Relaxed structures from a DFT study of the Al vacancy on Al-terminated D022 Al3Ta(101)

They can include metastable forms and reference structures, such as a clean host or a free molecule. Learned potentials proposed many of the starting structures, and made any amorphous part.

A slab (Al71Ta16), relaxed in r2SCAN with the first 32 atoms held:
87
Lattice="7.6705 -9.3292 0 7.6705 9.3292 0 0 0 24" pbc="T T F"
Al 7.671 -8.902 6.5
Al 5.753 -4.238 6.5
Al 9.588 -4.238 6.5
Al 3.835 0.427 6.5
Al 7.67 0.427 6.5
Al 11.506 0.427 6.5
Al 5.753 5.091 6.5
Al 9.588 5.091 6.5
Al 5.753 -6.964 7.374
Al 9.588 -6.964 7.374
Al 3.835 -2.3 7.374
Al 7.671 -2.3 7.374
Al 11.506 -2.3 7.374
Al 5.753 2.365 7.374
Al 9.588 2.365 7.374
Al 7.67 7.03 7.374
Al 7.671 -5.026 8.248
Al 1.918 -0.361 8.248
Al 5.753 -0.361 8.248
Al 9.588 -0.361 8.248
Al 13.423 -0.361 8.248
Al 3.835 4.303 8.248
Al 7.67 4.303 8.248
Al 11.506 4.303 8.248
Ta 7.67 -7.753 9.122
Ta 5.753 -3.088 9.122
Ta 9.588 -3.088 9.122
Ta 3.835 1.577 9.122
Ta 7.67 1.577 9.122
Ta 11.506 1.577 9.122
Ta 5.753 6.241 9.122
Ta 9.588 6.241 9.122
Al 5.773 -5.81 9.991
Al 9.588 -5.813 9.996
Al 3.835 -1.137 9.988
Al 7.672 -1.139 9.994
Al 11.506 -1.146 9.987
Al 5.753 3.516 9.996
Al 9.568 3.519 9.991
Al 7.669 8.19 9.994
Al 3.835 -3.875 10.867
Al 7.677 -3.877 10.883
Al 11.506 -3.87 10.88
Al 1.912 0.792 10.888
Al 5.758 0.792 10.888
Al 9.583 0.791 10.871
Al 13.428 0.791 10.871
Al 7.664 5.452 10.883
Al 1.925 -1.919 11.743
Al 5.746 -1.919 11.743
Al 11.506 2.765 11.71
Al 7.691 -6.591 11.824
Al 9.583 -1.913 11.765
Al 13.429 -1.913 11.765
Al 3.835 2.735 11.78
Al 7.65 2.738 11.824
Ta 9.595 -4.653 12.642
Ta 5.751 -4.633 12.636
Ta 3.835 0.016 12.62
Ta 11.506 0.022 12.604
Ta 5.746 4.676 12.642
Ta 9.591 4.696 12.636
Ta 7.658 -9.312 12.674
Ta 7.683 0.017 12.674
Al 9.68 2.009 13.42
Al 13.332 2.009 13.42
Al 3.835 -2.721 13.487
Al 7.688 -2.712 13.484
Al 11.506 -2.643 13.456
Al 2.002 1.937 13.536
Al 5.668 1.937 13.536
Al 7.654 6.617 13.484
Al 1.923 -0.962 14.42
Al 5.748 -0.962 14.42
Al 3.835 4.146 14.483
Al 7.674 -5.411 14.584
Al 9.634 -0.766 14.572
Al 13.378 -0.766 14.572
Al 7.667 3.918 14.584
Al 11.506 3.894 14.575
Al 7.494 -8.03 15.093
Al 7.847 1.299 15.093
Al 5.772 -3.518 15.233
Al 9.611 -3.4 15.215
Al 11.506 1.223 15.205
Al 9.569 5.811 15.233
Al 5.729 5.929 15.215

A slab (Al71Ta16), relaxed in r2SCAN with the first 32 atoms held:
87
Lattice="7.6705 -9.3292 0 7.6705 9.3292 0 0 0 24" pbc="T T F"
Al 7.671 -8.902 6.5
Al 5.753 -4.238 6.5
Al 9.588 -4.238 6.5
Al 3.835 0.427 6.5
Al 7.67 0.427 6.5
Al 11.506 0.427 6.5
Al 5.753 5.091 6.5
Al 9.588 5.091 6.5
Al 5.753 -6.964 7.374
Al 9.588 -6.964 7.374
Al 3.835 -2.3 7.374
Al 7.671 -2.3 7.374
Al 11.506 -2.3 7.374
Al 5.753 2.365 7.374
Al 9.588 2.365 7.374
Al 7.67 7.03 7.374
Al 7.671 -5.026 8.248
Al 1.918 -0.361 8.248
Al 5.753 -0.361 8.248
Al 9.588 -0.361 8.248
Al 13.423 -0.361 8.248
Al 3.835 4.303 8.248
Al 7.67 4.303 8.248
Al 11.506 4.303 8.248
Ta 7.67 -7.753 9.122
Ta 5.753 -3.088 9.122
Ta 9.588 -3.088 9.122
Ta 3.835 1.577 9.122
Ta 7.67 1.577 9.122
Ta 11.506 1.577 9.122
Ta 5.753 6.241 9.122
Ta 9.588 6.241 9.122
Al 5.771 -5.806 9.99
Al 9.587 -5.812 9.996
Al 11.507 -1.151 9.996
Al 3.845 -1.141 9.969
Al 7.683 -1.142 9.99
Al 5.752 3.524 10.005
Al 9.573 3.51 9.99
Al 7.65 8.182 9.989
Al 3.826 -3.88 10.841
Al 7.682 -3.879 10.887
Al 11.499 -3.873 10.915
Al 1.907 0.788 10.859
Al 5.771 0.795 10.876
Al 9.592 0.791 10.875
Al 13.432 0.801 10.881
Al 7.657 5.445 10.881
Al 1.925 -1.899 11.703
Al 5.758 -1.921 11.733
Al 11.538 2.765 11.725
Al 7.693 -6.58 11.801
Al 9.585 -1.924 11.79
Al 13.405 -1.922 11.81
Al 3.834 2.746 11.774
Al 7.64 2.747 11.826
Ta 7.663 -9.3 12.646
Ta 5.707 -4.617 12.599
Ta 3.845 0.011 12.558
Ta 11.525 0.029 12.631
Ta 9.598 4.704 12.608
Ta 9.563 -4.639 12.703
Ta 7.687 0.022 12.672
Ta 5.753 4.673 12.707
Al 3.805 -2.7 13.418
Al 9.679 2.047 13.394
Al 7.728 6.649 13.427
Al 7.7 -2.699 13.505
Al 11.434 -2.682 13.533
Al 2.031 1.861 13.479
Al 5.668 1.902 13.545
Al 13.402 2.005 13.495
Al 1.967 -0.89 14.409
Al 5.681 -0.942 14.381
Al 7.46 -5.297 14.506
Al 9.638 -0.511 14.472
Al 3.88 3.998 14.539
Al 13.415 -0.708 14.614
Al 11.471 3.924 14.571
Al 7.734 3.973 14.61
Al 7.717 -8.083 15.148
Al 7.862 1.369 15.114
Al 5.586 -3.439 15.228
Al 11.477 1.287 15.237
Al 9.599 5.878 15.234
Al 5.902 6.008 15.155
Al 9.497 -6.175 15.788
